Relaxed structures from a DFT study of interstitial H near the interface of Si4O5N2 on Si(001)

They can include metastable forms and reference structures, such as a clean host or a free molecule. Learned potentials proposed many of the starting structures, and made any amorphous part.

A periodic cell (H7N22O54Si154, net moment 1 μB), relaxed in r2SCAN:
237
Lattice="11.5491 0 0 0 11.5491 0 -0.5436 -0.5228 28.8671" pbc="T T T"
O 10.902 7.291 0.158
O 3.31 11.329 0.334
O 0.401 11.355 0.301
Si 10.307 11.421 0.5
Si 9.28 3.838 0.552
O 5.076 5.981 0.616
Si 4.543 7.522 0.648
Si 4.952 11.247 0.63
Si 2.204 3.57 0.665
Si 5.126 3.243 0.799
Si 9.46 7.451 1.002
Si 2.249 7.608 1.013
Si 1.849 11.364 1.127
Si 9.571 1.795 1.806
O 5.539 8.048 1.83
H 4.234 4.004 2.042
Si 1.801 5.546 2.034
Si 9.553 9.582 1.961
Si 5.507 1.454 2.142
Si 5.433 5.266 2.08
Si 1.846 1.841 2.236
Si 9.384 5.512 2.215
Si 5.533 9.642 2.285
Si 1.818 9.438 2.388
Si 7.599 1.718 3.262
Si 11.359 1.866 3.411
Si 7.415 5.596 3.434
Si 11.404 5.568 3.428
Si 7.615 9.645 3.389
Si 11.336 9.463 3.519
Si 3.707 1.743 3.628
Si 3.627 5.634 3.56
Si 3.69 9.585 3.746
Si 7.498 3.641 4.744
Si 7.497 7.611 4.716
Si 7.585 -0.069 4.818
Si 11.349 7.507 4.818
Si 11.361 11.457 4.786
Si 3.697 3.711 4.917
Si 11.378 3.711 4.859
Si 3.687 7.564 4.927
Si 3.647 -0.079 5.054
Si 9.406 7.541 6.148
Si 5.661 -0.114 6.225
Si 9.477 -0.102 6.197
Si 1.744 3.695 6.239
Si 5.64 3.684 6.221
Si 9.417 3.707 6.168
Si 1.716 7.556 6.212
Si 5.645 7.572 6.204
Si 1.669 -0.102 6.254
Si 9.417 5.636 7.546
Si 9.445 9.488 7.52
Si 1.722 1.792 7.614
Si 5.625 1.777 7.596
Si 9.453 1.799 7.574
Si 1.74 5.638 7.585
Si 5.648 5.636 7.56
Si 1.699 9.496 7.551
Si 5.623 9.498 7.564
Si 3.678 1.762 8.923
Si 7.535 1.77 8.947
Si 3.695 5.643 8.92
Si 11.351 5.641 8.932
Si 3.647 9.507 8.875
Si 7.541 9.504 8.921
Si 11.352 9.502 8.919
Si 11.363 1.789 8.962
Si 7.532 5.64 8.956
Si 3.658 -0.157 10.288
Si -0.179 -0.146 10.323
Si 7.524 -0.146 10.328
Si -0.177 3.705 10.299
Si 3.683 3.687 10.264
Si 7.52 3.692 10.281
Si -0.175 7.597 10.278
Si 3.659 7.607 10.257
Si 7.531 7.593 10.286
Si 1.769 3.668 11.639
Si 5.595 3.695 11.633
Si 9.435 3.655 11.623
Si 9.462 7.617 11.634
Si 5.581 7.67 11.613
Si 1.762 -0.16 11.692
Si 5.563 -0.149 11.667
Si 9.453 -0.141 11.692
Si 1.746 7.57 11.659
Si 9.479 5.624 12.847
Si 5.534 5.706 12.851
Si 5.56 1.769 13.021
Si 1.754 5.597 12.965
Si 1.745 1.766 13.064
Si 9.44 1.773 13.063
Si 1.801 9.472 13.083
Si 5.613 9.533 13.114
Si 9.447 9.505 13.079
Si 7.513 5.785 14.046
Si -0.215 5.447 14.252
Si 3.692 5.682 14.313
Si -0.186 1.718 14.445
Si 7.476 1.734 14.387
Si 3.672 1.822 14.442
Si -0.154 9.43 14.403
Si 3.71 9.468 14.53
Si 7.554 9.633 14.518
Si 7.324 3.869 15.289
Si -0.129 7.373 15.53
Si 7.525 7.558 15.595
Si -0.188 -0.228 15.814
Si 3.732 -0.093 15.82
Si -0.266 3.622 15.838
Si 3.609 3.817 15.752
Si 3.729 7.483 15.877
Si 7.619 -0.007 16.06
Si 9.065 3.866 16.748
Si 5.62 4.453 16.805
Si 9.483 7.091 16.777
Si 1.68 6.887 16.931
Si 1.744 0.181 17.029
H 1.728 1.68 17.046
Si 5.774 6.806 16.951
Si 1.699 4.38 17.069
Si 5.579 -0.038 17.312
N 9.282 5.435 17.412
Si 9.677 -0.034 17.482
O 8.303 2.765 17.779
O 1.362 7.85 18.232
O 5.362 10.114 18.212
N 5.65 1.349 18.427
O 6.042 3.96 18.352
N 9.769 7.637 18.417
O 10.237 1.121 18.54
O 6.273 6.98 18.51
O 9.467 10.238 18.465
Si 6.902 2.604 18.608
O 1.976 3.716 18.554
Si 9.695 6.009 18.948
Si 1.84 -0.052 19.364
Si 9.379 8.938 19.424
O 11.127 5.442 19.459
N 3.557 -0.101 19.613
O 3.41 8.669 19.564
Si 4.424 9.941 19.553
Si 1.801 8.377 19.691
Si 4.538 1.323 19.788
Si 7.128 7.061 19.888
Si 10.864 1.325 20.043
N 1.042 1.49 19.956
Si 1.919 3.041 20.032
N 7.792 8.664 20.016
O 7.407 2.318 20.11
N 8.476 5.922 20.122
N 1.18 9.993 20.057
N 3.483 2.527 20.568
O 1.349 7.103 20.681
O 7.559 -0.303 20.806
Si 0.437 5.702 20.818
O 10.363 9.026 20.765
O 5.406 9.707 20.816
O 10.601 -0.003 20.919
O 10.144 2.505 20.9
H 6.135 6.833 20.937
O 1.318 4.296 20.977
Si 7.011 9.745 21.071
Si 7.048 1.184 21.235
Si -0.11 10.193 21.182
N 5.367 1.156 21.338
Si 9.003 5.646 21.73
N 10.737 5.873 22.026
H 2.894 0.524 22.078
Si 3.879 1.609 22.066
O 8.615 4.157 22.228
Si 9.249 2.675 22.268
O 7.995 1.65 22.459
O 8.088 6.697 22.558
O 7.312 9.275 22.606
O 0.533 10.357 22.672
Si 7.222 7.822 23.319
O 5.633 7.435 23.367
O 3.959 2.037 23.637
O 10.174 2.456 23.566
H 1.215 4.708 23.742
Si 10.948 6.171 23.713
O 10.792 7.756 24.065
Si 1.007 10.884 24.157
O 2.521 -0.085 24.349
H 7.06 4.396 24.329
N 0.848 5.469 24.3
O 3.219 8.099 24.34
O 9.637 5.544 24.458
O 0.06 0.558 24.613
Si 4.7 7.521 24.687
Si 3.581 1.026 24.897
Si 10.497 1.674 24.94
N 7.829 7.757 24.921
N 0.874 9.488 25.133
N 7.099 4.962 25.165
Si 8.375 6.094 25.317
Si 10.899 8.761 25.341
O 4.909 0.264 25.424
O 4.591 6.037 25.374
O 9.785 9.925 25.427
Si 2.189 8.503 25.55
O 9.217 0.932 25.605
N 5.372 8.626 25.822
O 11.034 2.782 25.975
Si 1.331 5.549 25.956
Si 7.054 8.837 26.036
N 7.272 10.558 26.026
O 3.007 1.947 26.092
Si 5.723 5.15 26.163
O 1.797 7.075 26.213
Si 8.9 11.025 26.242
O 2.458 4.465 26.368
Si 5.928 -0.084 26.656
O 10.867 7.918 26.716
O 2.952 9.37 26.67
N 5.084 3.672 26.767
N 8.854 6.162 26.943
Si 3.389 3.278 26.969
N -0.011 5.258 27.004
Si 4.45 9.093 27.18
O 6.487 1.299 27.297
Si -0.414 3.619 27.348
O 6.278 6.022 27.43
Si 10.445 6.514 27.421
O 7.437 8.381 27.555
O 9.229 11.013 27.835
Si 6.048 2.752 27.914
N 5.099 10.531 27.886
Si 7.611 6.795 27.95
O 4.377 7.863 28.215
O 0.671 2.854 28.252
O 9.822 3.59 28.257
O 7.379 3.445 28.511
H 1.182 7.334 28.527
N 3.166 2.958 28.667

A periodic cell (H7N22O54Si154, net moment 1 μB), relaxed in r2SCAN:
237
Lattice="11.5491 0 0 0 11.5491 0 -0.5436 -0.5228 28.8671" pbc="T T T"
H 3.995 4.806 0.021
O 10.928 7.274 0.15
O 0.41 11.348 0.269
O 3.307 11.326 0.299
Si 10.314 11.414 0.499
Si 9.312 3.822 0.556
O 5.082 6.015 0.607
Si 4.947 11.23 0.623
Si 2.133 3.611 0.717
Si 4.547 7.558 0.656
Si 5.293 3.269 0.888
Si 9.486 7.445 1.001
Si 2.251 7.618 1.014
Si 1.85 11.354 1.102
Si 9.562 1.779 1.8
O 5.562 8.058 1.822
Si 9.562 9.579 1.955
Si 5.479 1.416 2.15
Si 5.486 5.252 2.08
Si 1.767 5.567 2.053
Si 1.848 1.828 2.224
Si 9.382 5.505 2.208
Si 5.546 9.65 2.291
Si 1.817 9.445 2.391
Si 7.59 1.72 3.251
Si 11.353 1.863 3.4
Si 7.414 5.613 3.425
Si 11.379 5.57 3.445
Si 7.629 9.648 3.388
Si 3.642 5.558 3.519
Si 11.336 9.462 3.522
Si 3.693 1.728 3.638
Si 3.697 9.562 3.741
Si 7.487 3.647 4.735
Si 7.504 7.616 4.72
Si 7.587 -0.067 4.818
Si 11.347 7.509 4.83
Si 11.367 11.455 4.789
Si 3.691 3.685 4.928
Si 11.374 3.701 4.86
Si 3.693 7.516 4.891
Si 3.648 11.444 5.056
Si 9.478 -0.105 6.197
Si 1.736 3.684 6.246
Si 5.64 3.678 6.224
Si 9.409 3.7 6.164
Si 1.729 7.536 6.2
Si 9.405 7.537 6.157
Si 5.641 7.557 6.193
Si 5.663 11.426 6.226
Si 1.671 11.433 6.258
Si 9.419 5.628 7.545
Si 1.708 9.476 7.544
Si 9.442 9.485 7.518
Si 1.723 1.78 7.617
Si 5.624 1.769 7.596
Si 9.451 1.794 7.573
Si 1.739 5.628 7.585
Si 5.642 5.628 7.559
Si 5.616 9.485 7.556
Si 3.678 1.754 8.925
Si 7.534 1.762 8.947
Si 3.693 5.637 8.924
Si 11.35 5.631 8.934
Si 3.648 9.496 8.88
Si 7.536 9.494 8.918
Si 11.354 9.489 8.912
Si 11.361 1.78 8.962
Si 7.531 5.632 8.953
Si -0.18 -0.158 10.32
Si 3.656 -0.166 10.29
Si 7.519 -0.156 10.327
Si -0.175 3.696 10.302
Si 3.682 3.679 10.266
Si 7.519 3.684 10.281
Si -0.177 7.589 10.28
Si 3.657 7.597 10.266
Si 7.53 7.585 10.286
Si 9.434 3.645 11.623
Si 1.77 3.658 11.642
Si 5.595 3.687 11.634
Si 9.46 7.61 11.635
Si 5.582 7.661 11.615
Si 1.76 -0.167 11.691
Si 5.561 -0.156 11.668
Si 9.451 -0.15 11.69
Si 1.744 7.562 11.661
Si 9.478 5.616 12.847
Si 5.535 5.697 12.854
Si 5.558 1.761 13.022
Si 1.752 5.589 12.967
Si 1.744 1.757 13.067
Si 9.438 1.763 13.064
Si 1.8 9.466 13.082
Si 5.612 9.527 13.115
Si 9.444 9.498 13.081
Si 7.513 5.774 14.05
Si -0.217 5.438 14.255
Si 3.691 5.675 14.315
Si -0.187 1.712 14.449
Si 7.474 1.727 14.39
Si 3.672 1.815 14.446
Si -0.155 9.423 14.404
Si 3.709 9.463 14.533
Si 7.551 9.629 14.523
Si 7.32 3.859 15.296
Si -0.13 7.366 15.53
Si 7.521 7.551 15.595
Si -0.188 -0.235 15.818
Si 3.735 -0.097 15.826
Si -0.268 3.614 15.845
Si 3.607 3.81 15.755
Si 3.727 7.477 15.876
Si 7.616 -0.012 16.067
Si 9.06 3.857 16.755
Si 5.616 4.448 16.81
Si 9.48 7.087 16.772
Si 5.77 6.8 16.95
Si 1.679 6.879 16.93
Si 1.745 0.179 17.031
H 1.725 1.677 17.055
Si 1.699 4.374 17.072
Si 5.577 -0.038 17.326
N 9.276 5.431 17.41
Si 9.676 -0.038 17.481
O 8.3 2.767 17.803
O 1.364 7.848 18.232
O 5.359 10.115 18.23
O 6.032 3.957 18.362
N 9.766 7.634 18.417
O 10.237 1.117 18.544
N 5.648 1.343 18.456
O 6.266 6.981 18.513
O 9.468 10.238 18.474
Si 6.895 2.605 18.625
O 1.984 3.712 18.562
Si 9.691 6.005 18.941
Si 1.84 -0.054 19.365
Si 9.379 8.934 19.423
O 11.124 5.435 19.451
N 3.554 -0.104 19.641
O 3.409 8.666 19.578
Si 4.422 9.938 19.568
Si 1.8 8.374 19.688
Si 4.536 1.319 19.815
Si 7.125 7.061 19.884
Si 10.863 1.321 20.043
N 1.041 1.486 19.963
Si 1.917 3.038 20.038
N 7.792 8.662 20.02
O 7.391 2.328 20.135
N 8.472 5.917 20.118
N 1.177 9.989 20.056
N 3.477 2.526 20.595
O 1.347 7.099 20.68
O 7.549 -0.3 20.816
Si 0.437 5.699 20.805
O 10.361 9.022 20.769
O 5.405 9.701 20.832
O 10.601 -0.005 20.927
O 10.142 2.501 20.901
H 6.141 6.831 20.942
O 1.316 4.295 20.982
Si 7.012 9.743 21.074
Si -0.111 10.189 21.179
Si 7.041 1.186 21.253
N 5.36 1.159 21.377
Si 9.003 5.638 21.718
N 10.736 5.87 22.013
H 2.886 0.529 22.115
Si 3.869 1.616 22.094
O 8.618 4.154 22.233
Si 9.249 2.67 22.267
O 7.997 1.647 22.474
O 8.101 6.686 22.564
O 7.323 9.273 22.61
O 0.539 10.355 22.671
Si 7.237 7.816 23.314
O 5.649 7.426 23.364
O 10.178 2.453 23.567
O 3.929 2.044 23.68
H 1.274 4.776 23.683
Si 10.95 6.176 23.691
O 10.784 7.761 24.043
Si 1.003 10.874 24.157
H 7.076 4.406 24.307
N 0.857 5.483 24.274
O 3.232 8.088 24.331
O 2.513 -0.089 24.386
O 9.663 5.537 24.462
O 0.057 0.545 24.617
Si 4.714 7.516 24.679
Si 3.59 1.001 24.921
Si 10.493 1.663 24.934
N 7.843 7.747 24.919
N 0.879 9.471 25.125
N 7.124 4.955 25.155
Si 8.398 6.089 25.311
Si 10.903 8.748 25.33
O 4.925 0.237 25.409
O 4.612 6.03 25.371
O 9.795 9.915 25.433
Si 2.201 8.495 25.538
O 9.214 0.923 25.601
N 5.385 8.617 25.817
Si 1.34 5.552 25.923
O 11.036 2.763 25.977
Si 7.068 8.826 26.033
N 7.282 10.547 26.023
O 3.066 1.89 26.196
Si 5.757 5.16 26.153
O 1.828 7.064 26.211
Si 8.908 11.016 26.243
O 2.484 4.451 26.292
O 2.963 9.374 26.649
Si 5.938 -0.102 26.651
O 10.888 7.889 26.695
N 5.111 3.679 26.771
Si 3.429 3.301 26.903
N 8.876 6.141 26.94
N 0.024 5.24 26.994
Si 4.457 9.092 27.168
O 6.476 1.292 27.284
Si -0.365 3.598 27.343
O 6.302 6.017 27.428
Si 10.467 6.493 27.415
O 7.458 8.371 27.549
O 9.228 11.012 27.834
Si 6.097 2.748 27.91
N 5.104 10.525 27.879
Si 7.64 6.788 27.952
O 0.793 2.837 28.18
O 4.373 7.866 28.203
O 9.935 3.564 28.332
O 7.466 3.434 28.419
H 1.2 7.336 28.52
N 3.219 3.273 28.737

A periodic cell (H7N22O54Si154, charge +1), relaxed in r2SCAN:
237
Lattice="11.5491 0 0 0 11.5491 0 -0.5436 -0.5228 28.8671" pbc="T T T"
H 4.391 5.306 0.126
O 10.915 7.284 0.142
O 3.304 11.31 0.314
O 0.395 11.356 0.284
Si 10.298 11.418 0.483
Si 9.317 3.828 0.553
O 4.969 6.017 0.574
Si 4.441 7.63 0.629
Si 4.946 11.229 0.612
Si 2.202 3.623 0.653
Si 5.247 3.272 0.836
Si 9.474 7.451 0.986
Si 2.161 7.646 1.006
Si 1.842 11.373 1.103
Si 9.558 1.784 1.799
O 5.512 8.005 1.788
Si 9.553 9.579 1.945
Si 1.76 5.563 2.024
Si 5.475 1.434 2.136
Si 5.48 5.207 2.144
Si 1.846 1.857 2.202
Si 9.384 5.514 2.2
Si 5.534 9.611 2.271
Si 1.795 9.469 2.399
Si 7.584 1.716 3.252
Si 11.355 1.871 3.392
Si 7.428 5.619 3.432
Si 11.382 5.569 3.44
Si 7.614 9.634 3.371
Si 3.611 5.563 3.526
Si 11.316 9.47 3.522
Si 3.684 1.723 3.626
Si 3.69 9.553 3.73
Si 7.483 3.64 4.73
Si 7.494 7.619 4.718
Si 7.566 -0.077 4.802
Si 11.354 -0.084 4.778
Si 11.343 7.511 4.817
Si 3.681 3.677 4.923
Si 11.369 3.702 4.855
Si 3.688 7.516 4.887
Si 3.636 11.44 5.04
Si 9.402 7.536 6.147
Si 9.463 -0.101 6.181
Si 1.728 3.682 6.242
Si 5.632 3.676 6.215
Si 9.405 3.703 6.159
Si 1.72 7.534 6.193
Si 5.632 7.556 6.191
Si 1.66 11.433 6.245
Si 5.649 11.427 6.215
Si 9.408 5.629 7.542
Si 1.699 9.478 7.535
Si 9.435 9.488 7.508
Si 1.715 1.776 7.61
Si 5.615 1.767 7.589
Si 9.438 1.794 7.565
Si 1.733 5.628 7.581
Si 5.639 5.627 7.556
Si 5.607 9.486 7.552
Si 3.67 1.755 8.919
Si 7.524 1.763 8.942
Si 3.687 5.635 8.917
Si 11.343 5.632 8.928
Si 3.638 9.499 8.87
Si 7.529 9.495 8.909
Si 11.347 9.489 8.903
Si 11.352 1.779 8.953
Si 7.524 5.632 8.952
Si -0.186 -0.158 10.311
Si 3.65 -0.165 10.283
Si 7.513 -0.155 10.32
Si -0.186 3.695 10.292
Si 3.675 3.679 10.26
Si 7.511 3.684 10.277
Si -0.185 7.59 10.272
Si 3.651 7.6 10.254
Si 7.522 7.587 10.279
Si 9.427 3.646 11.617
Si 1.761 3.661 11.634
Si 5.587 3.689 11.63
Si 9.453 7.611 11.629
Si 5.574 7.665 11.609
Si 1.754 -0.166 11.685
Si 5.554 -0.156 11.662
Si 9.445 -0.151 11.682
Si 1.738 7.564 11.653
Si 9.47 5.617 12.841
Si 5.527 5.699 12.847
Si 5.553 1.762 13.017
Si 1.745 5.59 12.96
Si 1.737 1.759 13.059
Si 9.434 1.764 13.057
Si 1.794 9.467 13.078
Si 5.606 9.528 13.111
Si 9.438 9.499 13.075
Si 7.505 5.778 14.042
Si -0.224 5.44 14.248
Si 3.683 5.677 14.307
Si -0.193 1.712 14.442
Si 7.47 1.728 14.382
Si 3.664 1.816 14.438
Si -0.161 9.424 14.397
Si 3.703 9.465 14.527
Si 7.545 9.631 14.515
Si 7.316 3.861 15.286
Si -0.135 7.367 15.524
Si 7.517 7.554 15.588
Si 3.601 3.812 15.746
Si -0.191 -0.234 15.81
Si 3.728 -0.095 15.82
Si -0.274 3.616 15.838
Si 3.722 7.478 15.871
Si 7.611 -0.009 16.06
Si 9.055 3.86 16.749
Si 5.612 4.448 16.802
Si 9.476 7.089 16.769
Si 5.767 6.802 16.946
Si 1.673 6.883 16.927
Si 1.74 0.179 17.027
H 1.721 1.678 17.037
Si 1.694 4.375 17.067
Si 5.571 -0.036 17.32
N 9.273 5.433 17.404
Si 9.673 -0.036 17.477
O 8.293 2.765 17.786
O 1.358 7.851 18.225
O 5.352 10.114 18.216
O 6.029 3.958 18.349
N 5.643 1.346 18.444
N 9.762 7.636 18.41
O 10.236 1.122 18.53
O 6.266 6.98 18.505
O 9.462 10.239 18.462
Si 6.891 2.605 18.615
O 1.978 3.711 18.552
Si 9.689 6.008 18.938
Si 1.837 -0.051 19.363
O 11.121 5.439 19.446
Si 9.376 8.938 19.418
N 3.551 -0.102 19.628
O 3.404 8.668 19.565
Si 4.417 9.94 19.558
Si 1.795 8.377 19.683
Si 4.532 1.321 19.807
Si 7.123 7.063 19.88
Si 10.859 1.326 20.034
N 1.037 1.489 19.954
Si 1.915 3.04 20.032
N 7.788 8.665 20.012
O 7.391 2.328 20.122
N 8.471 5.922 20.115
N 1.173 9.993 20.051
N 3.474 2.528 20.584
O 1.343 7.102 20.674
O 7.547 -0.298 20.807
Si 0.435 5.701 20.801
O 10.358 9.027 20.762
O 5.401 9.703 20.82
O 10.591 -0.001 20.911
O 10.138 2.507 20.891
H 6.137 6.833 20.937
O 1.316 4.298 20.973
Si 7.007 9.746 21.066
Si 7.039 1.187 21.243
Si -0.117 10.197 21.173
N 5.358 1.161 21.365
Si 9.003 5.641 21.716
N 10.737 5.869 22.013
H 2.887 0.533 22.108
Si 3.869 1.621 22.086
O 8.614 4.158 22.228
Si 9.246 2.675 22.258
O 7.995 1.649 22.463
O 8.1 6.687 22.565
O 7.315 9.274 22.603
O 0.531 10.376 22.665
Si 7.23 7.818 23.306
O 5.642 7.424 23.357
O 10.173 2.459 23.558
O 3.93 2.058 23.667
H 1.331 4.836 23.675
Si 10.953 6.175 23.692
O 10.775 7.761 24.037
Si 0.996 10.893 24.151
H 7.064 4.408 24.311
N 0.861 5.489 24.289
O 3.22 8.086 24.323
O 2.503 -0.065 24.384
O 9.664 5.539 24.467
O 0.044 0.554 24.626
Si 4.704 7.517 24.668
Si 3.575 1.035 24.919
Si 10.48 1.674 24.928
N 7.833 7.751 24.915
N 0.867 9.482 25.111
N 7.117 4.958 25.158
Si 8.391 6.093 25.302
Si 10.892 8.758 25.315
O 4.91 0.264 25.418
O 4.607 6.036 25.371
O 9.781 9.922 25.419
Si 2.188 8.508 25.525
O 9.198 0.935 25.594
N 5.374 8.625 25.804
Si 1.348 5.566 25.936
O 11.005 2.777 25.979
Si 7.057 8.833 26.023
N 7.27 10.554 26.017
O 3.048 1.932 26.176
Si 5.747 5.159 26.151
O 1.823 7.085 26.225
Si 8.897 11.025 26.227
O 2.491 4.485 26.35
Si 5.931 -0.087 26.642
O 2.95 9.405 26.626
O 10.87 7.905 26.689
N 5.109 3.684 26.782
N 8.86 6.148 26.937
Si 3.414 3.308 26.969
N 0.013 5.259 26.991
Si 4.44 9.115 27.137
O 6.481 1.293 27.297
Si -0.368 3.616 27.334
O 6.28 6.014 27.444
Si 10.453 6.507 27.401
O 7.436 8.376 27.545
O 9.221 11.017 27.822
Si 6.105 2.758 27.9
Si 7.623 6.794 27.94
N 5.097 10.531 27.873
O 0.8 2.859 28.159
O 4.333 7.881 28.175
O 7.469 3.441 28.43
O 9.952 3.579 28.355
H 1.15 7.375 28.502
N 3.243 3.207 28.746

A periodic cell (H7N22O54Si154, charge +1), relaxed in r2SCAN:
237
Lattice="11.5491 0 0 0 11.5491 0 -0.5436 -0.5228 28.8671" pbc="T T T"
H 3.995 4.8 0.026
O 10.935 7.27 0.15
O 3.312 11.327 0.31
O 0.404 11.355 0.288
Si 10.308 11.411 0.494
Si 9.322 3.825 0.559
O 5.081 6.013 0.608
Si 4.954 11.225 0.617
Si 2.134 3.603 0.708
Si 4.55 7.558 0.656
Si 5.305 3.27 0.879
Si 9.492 7.442 0.993
Si 2.252 7.617 1.007
Si 1.852 11.351 1.104
Si 9.564 1.779 1.805
O 5.559 8.049 1.834
Si 9.565 9.573 1.951
Si 5.495 5.258 2.079
Si 1.773 5.566 2.051
Si 5.477 1.418 2.151
Si 1.851 1.821 2.231
Si 9.387 5.509 2.211
Si 5.545 9.644 2.29
Si 1.817 9.439 2.387
Si 7.592 1.721 3.264
Si 11.354 1.864 3.407
Si 7.422 5.612 3.429
Si 11.386 5.564 3.449
Si 7.63 9.647 3.384
Si 3.647 5.551 3.522
Si 11.337 9.46 3.518
Si 3.695 1.727 3.647
Si 3.695 9.56 3.738
Si 7.496 3.648 4.738
Si 7.505 7.617 4.714
Si 7.583 -0.072 4.816
Si 11.354 7.507 4.822
Si 11.367 11.452 4.783
Si 3.697 3.683 4.935
Si 11.38 3.7 4.866
Si 3.7 7.512 4.882
Si 3.643 11.439 5.055
Si 9.409 7.535 6.148
Si 9.479 -0.101 6.192
Si 1.741 3.68 6.25
Si 5.648 3.672 6.225
Si 9.415 3.699 6.168
Si 1.735 7.53 6.193
Si 5.644 7.554 6.19
Si 5.661 11.425 6.224
Si 1.668 11.433 6.257
Si 9.42 5.629 7.547
Si 1.71 9.473 7.54
Si 9.445 9.484 7.514
Si 1.724 1.776 7.62
Si 5.628 1.764 7.598
Si 9.454 1.793 7.576
Si 1.745 5.627 7.587
Si 5.651 5.627 7.56
Si 5.618 9.481 7.556
Si 3.681 1.752 8.926
Si 7.537 1.759 8.95
Si 3.699 5.633 8.922
Si 11.354 5.631 8.934
Si 3.649 9.495 8.875
Si 7.539 9.491 8.914
Si 11.358 9.486 8.908
Si 11.364 1.778 8.964
Si 7.536 5.63 8.957
Si -0.174 -0.162 10.318
Si 3.66 -0.169 10.288
Si 7.524 -0.16 10.326
Si -0.174 3.695 10.3
Si 3.686 3.676 10.266
Si 7.523 3.681 10.282
Si -0.174 7.588 10.278
Si 3.662 7.596 10.259
Si 7.533 7.584 10.285
Si 9.438 3.643 11.624
Si 1.772 3.658 11.64
Si 5.599 3.685 11.635
Si 9.463 7.607 11.636
Si 5.585 7.661 11.615
Si 1.765 -0.17 11.692
Si 5.565 -0.16 11.667
Si 9.457 -0.155 11.688
Si 1.748 7.56 11.659
Si 9.481 5.613 12.848
Si 5.538 5.695 12.852
Si 5.563 1.758 13.022
Si 1.756 5.587 12.966
Si 1.747 1.755 13.065
Si 9.444 1.76 13.062
Si 1.805 9.463 13.085
Si 5.616 9.524 13.117
Si 9.449 9.495 13.082
Si 7.516 5.773 14.048
Si -0.213 5.435 14.254
Si 3.694 5.672 14.313
Si -0.182 1.707 14.447
Si 7.48 1.722 14.387
Si 3.675 1.812 14.443
Si -0.15 9.419 14.404
Si 3.714 9.461 14.534
Si 7.555 9.627 14.522
Si 7.326 3.856 15.292
Si -0.125 7.362 15.529
Si 7.525 7.549 15.594
Si -0.181 -0.239 15.816
Si 3.739 -0.1 15.826
Si -0.264 3.61 15.843
Si 3.611 3.807 15.752
Si 3.732 7.473 15.876
Si 7.621 -0.013 16.067
Si 9.064 3.853 16.754
Si 5.622 4.443 16.808
Si 9.484 7.083 16.773
Si 1.683 6.876 16.931
Si 1.75 0.175 17.032
H 1.731 1.673 17.044
Si 5.776 6.797 16.95
Si 1.704 4.369 17.073
Si 5.581 -0.041 17.327
N 9.281 5.427 17.407
Si 9.681 -0.042 17.482
O 8.303 2.76 17.795
O 1.368 7.845 18.23
O 5.362 10.11 18.224
O 6.038 3.953 18.356
N 9.77 7.63 18.415
O 10.244 1.113 18.539
N 5.652 1.34 18.453
O 6.271 6.976 18.511
O 9.47 10.232 18.468
Si 6.901 2.6 18.623
O 1.989 3.706 18.559
Si 9.696 6.001 18.941
Si 1.846 -0.057 19.367
O 11.129 5.431 19.448
Si 9.383 8.931 19.422
N 3.56 -0.108 19.638
O 3.413 8.662 19.572
Si 4.426 9.934 19.566
Si 1.804 8.371 19.688
Si 4.54 1.315 19.815
Si 7.13 7.057 19.884
Si 10.869 1.317 20.041
N 1.046 1.483 19.96
Si 1.922 3.034 20.038
N 7.796 8.658 20.018
O 7.399 2.323 20.131
N 8.477 5.913 20.117
N 1.182 9.986 20.056
N 3.482 2.523 20.593
O 1.351 7.096 20.677
O 7.554 -0.304 20.815
Si 0.442 5.696 20.803
O 10.366 9.018 20.766
O 5.41 9.697 20.829
O 10.604 -0.008 20.922
O 10.147 2.499 20.897
H 6.145 6.826 20.941
O 1.321 4.292 20.979
Si 7.016 9.739 21.073
Si -0.107 10.186 21.178
Si 7.047 1.181 21.252
N 5.366 1.157 21.375
Si 9.009 5.633 21.717
N 10.742 5.865 22.012
H 2.893 0.528 22.116
Si 3.875 1.615 22.093
O 8.624 4.15 22.233
Si 9.255 2.666 22.264
O 8.005 1.643 22.472
O 8.107 6.679 22.567
O 7.327 9.267 22.609
O 0.54 10.353 22.671
Si 7.242 7.811 23.312
O 5.654 7.418 23.366
O 10.186 2.448 23.563
O 3.933 2.042 23.681
H 1.304 4.793 23.675
Si 10.957 6.169 23.69
O 10.789 7.753 24.045
Si 1.006 10.87 24.155
H 7.076 4.403 24.309
N 0.863 5.476 24.278
O 3.236 8.084 24.334
O 2.517 -0.093 24.387
O 9.672 5.53 24.466
O 0.062 0.54 24.624
Si 4.718 7.512 24.677
Si 3.593 0.998 24.918
Si 10.496 1.658 24.929
N 7.847 7.741 24.92
N 0.883 9.468 25.126
N 7.129 4.946 25.16
Si 8.404 6.083 25.308
Si 10.908 8.743 25.328
O 4.929 0.236 25.411
O 4.615 6.027 25.375
O 9.799 9.908 25.436
Si 2.204 8.492 25.54
O 9.215 0.92 25.598
N 5.39 8.612 25.818
Si 1.347 5.55 25.924
O 11.03 2.758 25.98
Si 7.073 8.821 26.031
N 7.286 10.542 26.023
O 3.072 1.884 26.2
Si 5.762 5.158 26.153
O 1.835 7.06 26.218
Si 8.912 11.013 26.237
O 2.489 4.45 26.31
Si 5.944 -0.105 26.647
O 10.893 7.886 26.697
O 2.966 9.368 26.655
N 5.116 3.676 26.777
Si 3.435 3.295 26.901
N 8.88 6.134 26.941
N 0.03 5.237 26.996
Si 4.462 9.09 27.164
O 6.482 1.287 27.29
Si -0.362 3.596 27.337
O 6.304 6.01 27.435
Si 10.472 6.49 27.412
O 7.462 8.367 27.55
O 9.229 11.015 27.832
Si 6.11 2.746 27.902
Si 7.643 6.784 27.946
N 5.109 10.524 27.879
O 0.794 2.826 28.179
O 4.384 7.872 28.213
O 9.952 3.567 28.349
O 7.473 3.43 28.432
H 1.205 7.324 28.511
N 3.226 3.264 28.751
